Relaxed structures: amorphous Ni32Co28P22Al18

A learned potential made each cell by melting and quenching, and DFT then relaxed it at 0 K.

A cell of the glass, with its volume free (18 Al, 28 Co, 32 Ni and 22 P atoms), relaxed in r2SCAN:
100
Lattice="10.4637 0 0 0 10.4637 0 0 0 10.4637" pbc="T T T"
Al 3.328 4.508 0.331
Ni 1.938 6.76 0.325
Ni 8.172 8.491 0.264
Co 5.721 10.261 0.449
Al 6.946 3.8 0.643
Co 5.432 5.621 0.616
Ni 2.322 2.38 0.654
P 1.532 8.918 0.668
Co 8.613 1.528 0.768
Co 3.643 8.626 0.986
Co 9.371 3.983 1.145
P 0.145 5.703 1.133
Al 9.887 10.089 1.105
Al 5.971 7.926 1.244
Al 7.973 6.165 1.291
Co 10.127 7.744 1.511
Co 2.185 0.207 1.884
Co 6.39 1.861 1.909
Al 4.182 1.286 1.98
Ni 0.263 1.76 2.089
Al 7.52 10.069 2.108
Co 4.737 3.82 2.206
Ni 1.819 4.765 2.156
Al 3.644 6.363 2.21
Ni 1.713 8.475 2.812
Ni 5.173 9.653 2.847
Ni 6.013 6.061 2.925
Ni 7.508 4.009 2.959
Ni 7.931 7.786 3.087
Al 2.284 2.629 3.245
P 9.648 3.356 3.22
Co 9.696 5.669 3.19
Ni 8.251 1.545 3.445
Co 9.644 9.824 3.508
P 10.184 7.748 3.684
P 1.17 0.201 3.768
P 6.146 1.024 3.914
Ni 3.707 7.925 3.961
Al 1.69 6.39 4.106
P 5.867 7.907 4.139
P 5.567 4.266 4.2
Ni 4.417 2.298 4.292
Co 3.323 4.71 4.343
Ni 3.237 10.422 4.305
Co 0.872 4.113 4.501
Co 10.366 1.73 4.579
Ni 7.142 9.698 4.558
Al 7.601 5.864 4.71
Ni 1.091 8.891 5.143
Co 6.808 2.778 5.17
Co 8.924 3.909 5.245
Co 5.122 6.122 5.316
P 8.937 0.19 5.419
Ni 9.033 8.213 5.491
Al 9.951 5.985 5.773
Co 5.434 0.598 5.958
P 3.471 1.369 6.052
Al 2.956 7.633 6.216
Co 6.796 7.806 6.17
Ni 1.402 0.84 6.332
P 0.306 3.06 6.333
Co 2.49 3.179 6.298
Ni 1.67 5.496 6.509
P 3.827 4.913 6.674
Co 8.98 1.788 6.839
P 6.534 5.92 7.014
Ni 4.904 2.926 7.144
P 5.415 9.158 7.066
Co 10.017 9.803 7.075
Ni 3.376 9.946 7.149
P 6.862 1.824 7.163
Ni 0.518 7.64 7.176
Co 7.476 10.086 7.227
Ni 7.366 3.973 7.301
Co 4.786 6.984 7.69
Co 9.933 4.516 7.823
Al 8.653 7.965 7.963
P 1.409 10.066 8.177
Ni 0.632 2.259 8.353
P 0.903 6.059 8.549
Ni 5.539 0.771 8.564
Ni 2.995 5.581 8.643
Ni 2.449 8.084 8.635
Al 2.937 2.952 8.708
Al 5.386 4.6 8.863
Al 9.183 0.44 9.015
P 8.152 4.975 9.089
Ni 4.729 8.928 9.141
Ni 8.497 2.855 9.243
P 6.857 9.293 9.242
Ni 6.877 6.802 9.309
Ni 0.059 8.77 9.483
Co 9.567 6.403 9.698
P 4.191 6.983 9.937
Al 3.47 0.346 10.012
Co 1.036 4.42 10.028
Co 1.081 0.501 10.127
P 6.773 1.571 10.189
Ni 4.814 2.571 10.304
P 0.064 2.491 10.442

A cell of the glass, with its volume free (18 Al, 28 Co, 32 Ni and 22 P atoms), relaxed in r2SCAN:
100
Lattice="10.452 0 0 0 10.452 0 0 0 10.452" pbc="T T T"
P 5.148 1.578 0.063
Co 5.686 3.83 0.263
Al 8.348 7.257 0.429
Al 4.026 8.15 0.481
Co 8.225 4.825 0.703
P 7.22 9.567 0.745
Ni 0.036 9.099 0.765
Al 2.166 10.161 0.801
Al 7.678 2.441 0.934
P 1.701 2.167 1.087
Co 4.256 5.854 1.092
Co 5.178 10.192 1.202
Co 10.202 3.097 1.318
Co 3.436 3.404 1.274
Ni 10.356 6.174 1.532
Ni 6.11 7.711 1.589
Al 9.53 0.655 1.652
P 6.306 5.569 1.663
Ni 2.066 7.729 1.772
Co 5.311 2.126 2.204
Ni 7.214 0.599 2.415
Al 2.032 5.251 2.408
Ni 8.572 8.954 2.401
Co 2.786 1.146 2.661
P 9.1 4.519 2.662
Ni 8.159 6.488 2.724
P 0.087 8.039 2.777
Ni 6.887 3.913 2.913
P 2.994 9.429 3.132
P 0.712 1.872 3.203
Al 3.962 7.104 3.201
Co 8.82 2.363 3.32
Al 4.519 4.498 3.258
Co 0.745 10.159 3.285
Ni 4.846 0.101 3.594
Al 6.471 8.811 3.646
Ni 2.519 3.322 3.798
Ni 0.255 3.853 3.843
Co 0.072 6.192 4.047
Ni 6.105 6.304 4.008
P 4.253 2.143 4.133
Co 1.755 8.04 4.357
Al 8.615 0.163 4.461
Co 6.429 1.848 4.497
Ni 2.625 5.689 4.741
Co 9.693 8.531 4.743
Co 8.503 4.823 4.759
P 8.086 7.123 4.832
Ni 4.295 8.644 4.938
Al 2.127 0.032 5.303
Ni 0.068 1.63 5.298
P 8.385 2.572 5.388
Al 6.309 4.188 5.419
P 5.902 10.367 5.6
Ni 3.989 3.711 5.706
Al 1.402 3.905 5.905
Ni 7.533 8.98 5.969
Al 4.601 6.124 6.102
P 0.755 8.566 6.281
Co 0.863 6.389 6.354
Co 7.149 6.248 6.514
P 9.382 5.515 6.598
Co 7.582 1.044 6.657
Ni 2.874 7.74 6.696
Ni 2.565 1.931 6.76
Ni 4.111 10.314 6.82
Al 5.24 2.095 6.869
Ni 9.802 10.229 6.992
Ni 5.451 8.123 7.14
Co 8.127 3.799 7.159
Ni 9.27 7.689 7.212
Al 0.064 2.234 7.635
Co 2.869 4.612 7.723
Co 1.841 10.007 7.711
Ni 5.456 4.429 7.775
Ni 0.322 4.662 8.038
P 1.795 6.496 8.27
P 7.231 7.544 8.255
Al 6.165 10.375 8.251
P 3.849 8.756 8.389
Ni 8.589 5.802 8.716
P 2.263 1.406 8.833
Co 4.008 6.581 8.835
Al 8.594 0.926 8.874
Ni 6.59 2.198 8.926
Co 4.013 2.624 8.971
P 0.189 9.423 9.04
P 7.205 4.237 9.138
Ni 8.495 9.051 9.324
Co 3.814 0.054 9.505
Co 9.111 3.153 9.454
Ni 10.412 7.172 9.506
Co 2.092 8.309 9.601
Co 5.944 8.584 9.633
Co 1.594 3.369 9.781
P 3.676 4.584 9.838
Ni 6.293 6.117 9.836
Ni 0.348 1.095 10.01
P 10.337 4.867 10.204
Ni 1.923 5.882 10.437

A cell of the glass, with its volume free (18 Al, 28 Co, 32 Ni and 22 P atoms), relaxed in r2SCAN:
100
Lattice="10.479 0 0 0 10.479 0 0 0 10.479" pbc="T T T"
Co 7.224 0.588 0.033
Co 6.54 4.876 0.001
Co 0.479 5.601 0.166
P 4.203 4.45 0.345
Co 1.983 7.922 0.445
Co 10.247 3.052 0.486
P 3.962 8.825 0.685
Co 5.431 2.756 1.031
P 3.517 1.634 1.13
Al 7.902 2.773 1.052
Al 8.842 5.281 1.24
Ni 7.936 9.044 1.216
Ni 10.049 7.647 1.264
Al 6.416 6.939 1.405
Co 9.348 0.884 1.503
Co 2.519 5.645 1.489
Al 0.801 9.701 1.728
Co 1.32 1.592 1.905
P 1.096 3.907 1.931
Ni 5.561 9.344 2.004
Co 3.196 3.42 2.286
Co 4.939 5.156 2.319
P 1.405 7.352 2.414
Ni 3.248 10.274 2.36
Co 3.744 7.488 2.505
Ni 7.141 0.632 2.754
Ni 7.276 4.454 2.768
Ni 0.154 5.629 2.913
Ni 8.361 6.87 2.909
Co 9.765 3.12 3.041
P 7.317 8.712 3.23
Ni 9.335 9.416 3.242
Co 5.659 2.658 3.404
P 10.344 0.896 3.475
P 4.952 0.626 3.598
P 7.8 2.482 3.773
Al 2.448 1.661 3.924
Al 2.477 5.749 3.968
P 4.197 3.985 4.2
Al 6.122 6.122 4.203
Ni 2.01 8.397 4.21
Al 10.205 7.575 4.512
P 4.224 8.12 4.507
Co 5.917 9.482 4.525
Al 8.714 5.179 4.62
Co 3.52 10.126 5.093
P 0.333 3.455 5.17
Ni 7.803 7.69 5.185
Ni 0.201 10.001 5.19
Co 9.423 1.867 5.256
Co 6.799 1.322 5.39
Ni 4.326 1.97 5.376
Co 2.471 3.809 5.528
Co 0.541 5.532 5.498
Al 8.246 9.942 5.661
Al 6.084 3.583 5.911
Ni 4.336 5.434 5.904
Ni 1.668 1.436 6.121
Ni 5.535 7.551 6.091
Ni 7.002 5.648 6.446
P 1.907 9.695 6.496
Ni 3.261 7.933 6.585
P 2.28 5.911 6.685
Ni 9.255 4.058 6.803
Ni 0.84 7.798 6.765
Al 5.495 9.964 6.789
Al 9.181 6.63 6.887
P 8.033 2.188 7.015
P 3.381 2.447 7.256
Al 10.144 0.734 7.358
Co 5.495 1.803 7.604
Ni 3.375 0.32 7.729
Ni 9.355 8.995 7.653
Ni 7.135 7.9 7.824
Co 7.512 0.254 7.851
Co 2.537 4.202 8.02
Ni 0.49 5.61 8.01
Co 7.044 3.743 8.162
P 4.977 7.422 8.243
Al 4.884 4.825 8.308
Ni 1.214 9.703 8.549
P 7.391 5.798 8.63
Ni 1.513 1.886 8.673
P 0.372 3.702 8.931
Ni 9.067 2.053 9.078
Ni 3.496 8.712 9.053
Al 0.175 7.619 9.245
Al 2.457 6.179 9.344
P 7.856 9.275 9.367
Al 5.01 0.217 9.463
Ni 3.969 2.453 9.495
Ni 8.992 4.682 9.461
P 6.343 2.316 9.558
Co 8.219 7.16 10.093
Co 5.918 8.594 10.058
Co 9.772 9.626 10.184
P 0.382 0.997 10.326
Ni 2.16 3.728 10.421
Co 4.463 6.588 10.409
Ni 2.497 0.11 10.458

A cell of the glass, with its volume free (18 Al, 28 Co, 32 Ni and 22 P atoms), relaxed in r2SCAN:
100
Lattice="10.4264 0 0 0 10.4264 0 0 0 10.4264" pbc="T T T"
P 5.229 7.486 0.013
Ni 9.403 2.968 0.246
Ni 0.582 4.963 0.207
Al 8.762 5.577 0.164
Al 6.937 9.522 0.269
Co 9.155 0.317 0.948
Ni 2.632 6.271 0.972
Al 0.424 7.324 0.992
Co 1.464 1.413 1.057
Ni 7.224 7.263 1.076
Co 2.822 3.522 1.303
Ni 4.601 9.47 1.275
Ni 6.22 0.965 1.486
P 4.547 4.746 1.457
P 0.713 3.373 1.745
P 8.079 2.082 1.767
Co 2.269 8.756 1.815
Al 3.812 1.433 1.946
Co 4.993 6.779 1.988
P 0.453 10.029 2.003
Al 7.037 4.951 2.054
Al 8.681 8.807 2.232
Ni 5.606 3.098 2.399
Ni 9.094 3.977 2.409
Ni 9.134 6.479 2.485
Co 10.213 1.712 2.858
Co 0.864 5.246 2.974
P 2.178 7.007 2.97
Co 6.239 9.09 3.163
Co 7.971 0.532 3.257
Co 1.967 0.253 3.38
Ni 3.313 5.165 3.358
P 6.794 6.975 3.352
Ni 2.032 2.878 3.527
P 4.045 9.928 3.462
Co 0.395 8.382 3.57
Co 5.647 1.047 3.937
Co 5.642 5.126 3.999
Ni 3.909 7.791 4.016
Al 7.371 2.906 4.261
Al 4.363 3.134 4.369
Ni 8.089 5.358 4.43
Al 10.077 3.65 4.534
P 10.107 6.342 4.501
Ni 8.398 8.03 4.522
P 1.1 1.507 4.933
Ni 1.946 6.551 5.117
P 9.808 9.673 5.076
Co 3.303 1.109 5.169
Ni 9.261 1.324 5.152
P 4.194 6 5.397
Co 6.092 7.211 5.418
Al 7.313 10.073 5.367
Ni 4.95 9.598 5.478
Al 2.175 9.236 5.617
Al 2.16 3.973 5.676
P 5.437 1.428 6.076
Ni 10.298 7.878 6.142
Al 6.336 4.628 6.169
Co 8.515 3.744 6.342
Co 0.134 5.243 6.423
Al 8.27 6.536 6.57
Ni 0.256 2.573 6.669
Ni 4.023 2.917 6.823
Co 3.869 7.841 6.761
Co 0.053 10.329 7.143
P 6.18 8.495 7.183
Co 3.366 5.331 7.264
Al 2.113 1.285 7.43
Al 8.54 1.608 7.393
Ni 4.18 0.348 7.483
Ni 1.646 7.111 7.462
Ni 6.627 0.147 7.602
Ni 8.456 8.897 7.592
Co 6.373 2.683 7.842
Ni 5.579 6.382 7.832
Ni 2.279 9.353 8.126
Ni 1.786 3.682 8.184
P 4.999 4.281 8.286
Ni 7.633 5.009 8.267
P 0.237 8.517 8.394
Al 9.828 3.963 8.5
Co 9.832 6.493 8.564
Co 5.031 9.1 9.043
Ni 0.383 1.678 9.091
P 1.787 5.785 9.07
Co 3.506 7.152 9.134
Al 7.421 7.261 9.055
P 9.251 0.079 9.183
P 5.498 0.837 9.377
P 7.374 3.493 9.732
Ni 3.519 4.64 9.747
Co 7.552 1.379 9.76
Co 3.457 0.621 9.9
P 2.468 2.486 9.866
Ni 6.054 5.339 10.243
Ni 9.103 8.446 10.173
P 2.918 8.934 10.2
Co 0.846 9.748 10.23
Co 5.256 2.852 10.259

A cell of the glass, with its volume free (18 Al, 28 Co, 32 Ni and 22 P atoms), relaxed in r2SCAN:
100
Lattice="10.4485 0 0 0 10.4485 0 0 0 10.4485" pbc="T T T"
Co 4.588 5.373 0.139
Co 8.393 6.365 0.223
P 0.088 6.894 0.193
Co 8.378 3.723 0.323
Ni 1.904 5.478 0.279
Ni 4.888 8.032 0.252
P 7.282 1.881 0.427
Ni 9.736 1.394 0.614
P 6.31 6.392 0.828
P 3.509 1.03 1.137
Co 3.634 3.276 1.108
Al 6.131 3.861 1.244
Ni 7.782 10.407 1.28
Co 10.122 5.03 1.547
Ni 3.044 9.306 1.535
P 0.435 9.908 1.502
Al 3.332 6.795 1.713
Ni 9.138 8.318 1.746
Co 5.615 1.609 1.802
Al 5.532 9.715 1.772
P 1.543 3.904 1.874
Ni 1.073 7.769 1.966
Co 1.644 1.723 2.148
Co 7.64 5.39 2.287
Al 8.855 2.971 2.537
Ni 5.801 7.492 2.654
Co 4.839 5.13 2.861
Co 9.492 0.143 3.043
P 9.602 6.429 3.08
P 7.708 9.087 3.167
Ni 3.946 0.486 3.3
Ni 1.283 5.756 3.354
P 4.685 2.695 3.455
P 4.013 8.707 3.496
Ni 1.615 9.919 3.493
Al 7.158 0.975 3.634
Co 2.84 3.687 3.629
Ni 6.73 3.325 3.75
Ni 0.426 3.416 3.854
P 0.557 1.259 4.058
P 6.544 5.529 4.159
Ni 10.374 8.185 4.181
Co 7.943 7.237 4.275
Co 8.752 4.81 4.431
P 3.224 5.699 4.364
Co 5.897 9.405 4.359
Ni 2.455 7.854 4.683
Co 8.935 2.093 4.869
Ni 4.98 6.963 4.877
Ni 5.353 1.416 5.238
Al 2.966 1.586 5.199
Co 8.306 9.773 5.247
Co 4.761 4.243 5.258
Al 0.924 6.453 5.707
P 10.023 3.862 5.862
Al 1.089 9.629 5.881
Al 3.898 9.579 5.91
P 9.273 7.737 6.034
Co 0.797 1.989 6.074
Al 2.447 4.012 6.111
Ni 7.002 5.576 6.232
Al 6.641 3.211 6.377
P 6.307 9.746 6.435
P 9.464 0.819 6.575
Co 3.301 6.149 6.584
Ni 7.364 1.074 6.827
Co 7.288 7.922 6.817
Ni 9.445 5.699 6.908
P 5.366 6.823 7.066
Ni 4.151 2.653 7.214
Co 2.487 8.252 7.422
Co 2.543 0.427 7.464
Ni 8.87 2.863 7.491
Co 9.557 9.371 7.47
Ni 5.093 0.569 7.676
Co 0.653 3.897 7.731
Co 5.243 4.751 7.779
P 2.071 2.366 8.079
Ni 5.376 8.694 8.212
Al 1.32 6.21 8.282
Co 0.187 1.105 8.464
P 1.052 9.44 8.494
Ni 2.939 4.409 8.623
Al 7.655 4.757 8.622
Al 8.852 7.321 8.568
Ni 6.606 2.506 8.825
Al 8.233 0.469 9.014
Al 3.73 6.827 8.982
Ni 6.401 6.691 9.051
Ni 9.983 5.148 9.403
Al 3.628 9.669 9.359
Ni 3.684 1.662 9.505
P 9.857 2.939 9.459
P 4.778 3.532 9.513
Ni 5.927 0.211 10.009
Co 1.846 8.046 10.04
Ni 9.796 9.266 9.999
Co 1.459 2.94 10.198
Al 7.243 8.618 10.199
Ni 1.664 0.293 10.38

A cell of the glass, with its volume free (18 Al, 28 Co, 32 Ni and 22 P atoms), relaxed in r2SCAN:
100
Lattice="10.4446 0 0 0 10.4446 0 0 0 10.4446" pbc="T T T"
Al 2.236 3.492 0.283
Al 5.14 0.59 0.386
Ni 4.566 3.096 0.424
Co 7.628 7.62 0.426
Ni 2.971 7.655 0.39
Al 5.069 6.371 0.65
Al 6.968 2.695 0.81
Ni 6.992 5.052 0.834
Co 1.14 9.462 0.757
P 8.248 9.704 0.834
Ni 0.668 5.26 0.953
Co 2.946 1.24 1.175
Ni 5.563 8.789 1.257
Ni 9.775 0.793 1.499
Ni 9.021 4.002 1.832
Ni 0.737 2.825 1.905
Co 7.301 0.716 1.969
Al 9.026 6.545 2.029
Al 3.257 9.405 2.129
Al 1.585 7.216 2.344
P 1.312 0.497 2.356
P 4.372 2.405 2.498
Ni 4.998 4.622 2.501
Ni 6.454 6.751 2.625
Al 10.119 9.096 2.639
Ni 2.486 4.898 2.705
Ni 3.995 7.139 2.736
Ni 7.847 8.714 2.81
Ni 5.114 0.305 2.853
P 8.671 2.066 2.943
P 7.182 4.726 2.992
Co 6.369 2.626 3.332
Al 0.072 4.952 3.534
P 5.64 8.635 3.499
Ni 2.94 1.198 3.728
P 1.755 3.098 3.808
Ni 0.067 1.385 3.961
Ni 0.02 7.312 4.141
Ni 1.442 9.609 4.198
P 3.919 5.589 4.332
Ni 8.239 6.187 4.285
Al 7.229 0.33 4.394
Ni 8.54 3.645 4.382
Co 3.963 3.367 4.536
Ni 3.85 9.403 4.644
Ni 2.432 7.255 4.765
Co 9.367 9.632 4.929
Co 6.089 4.97 4.999
Co 7.096 8.444 5.211
Co 1.81 4.695 5.27
Co 4.95 7.325 5.269
P 6.083 2.78 5.399
Ni 1.796 2.139 5.752
P 9.093 7.717 5.778
Co 8.797 1.457 5.927
P 0.348 0.451 5.999
Al 3.919 1.098 5.996
Ni 9.885 5.46 5.967
P 5.538 9.652 6.108
Ni 0.861 8.646 6.422
P 1.315 6.477 6.516
Al 10.235 3.228 6.551
Co 6.312 1.17 6.712
Ni 7.718 3.737 6.665
Co 3.431 5.772 6.71
Co 7.651 6.366 6.735
P 2.892 3.63 6.876
Al 3.347 8.518 6.915
Co 5.047 3.706 7.07
P 5.542 5.972 7.071
Al 8.076 9.883 7.158
Co 1.979 0.322 7.503
Co 5.949 8.091 7.594
P 8.022 1.921 7.944
Ni 9.781 7.213 7.928
P 8.875 5.075 8.01
Ni 10.039 0.964 8.092
Ni 4.725 10.366 8.074
Ni 1.42 2.711 8.291
Co 1.835 7.402 8.407
Ni 0.613 5.059 8.475
P 7.826 7.838 8.704
P 0.877 9.321 8.727
Co 4.207 6.692 8.845
Co 3.393 4.283 8.851
Al 3.498 1.712 9.047
Co 6.035 1.929 9.011
Co 6.673 5.981 9.035
Co 7.752 3.698 9.231
P 5.545 4.108 9.224
Co 9.302 9.271 9.437
Co 6.78 9.709 9.526
P 4.814 8.648 9.552
Co 2.899 9.762 9.606
P 2.302 5.829 9.842
Al 1.01 1.088 10.045
Ni 8.4 1.223 9.961
Al 9.997 3.299 10.034
Co 9.018 5.668 10.129
Al 0.233 7.405 10.342
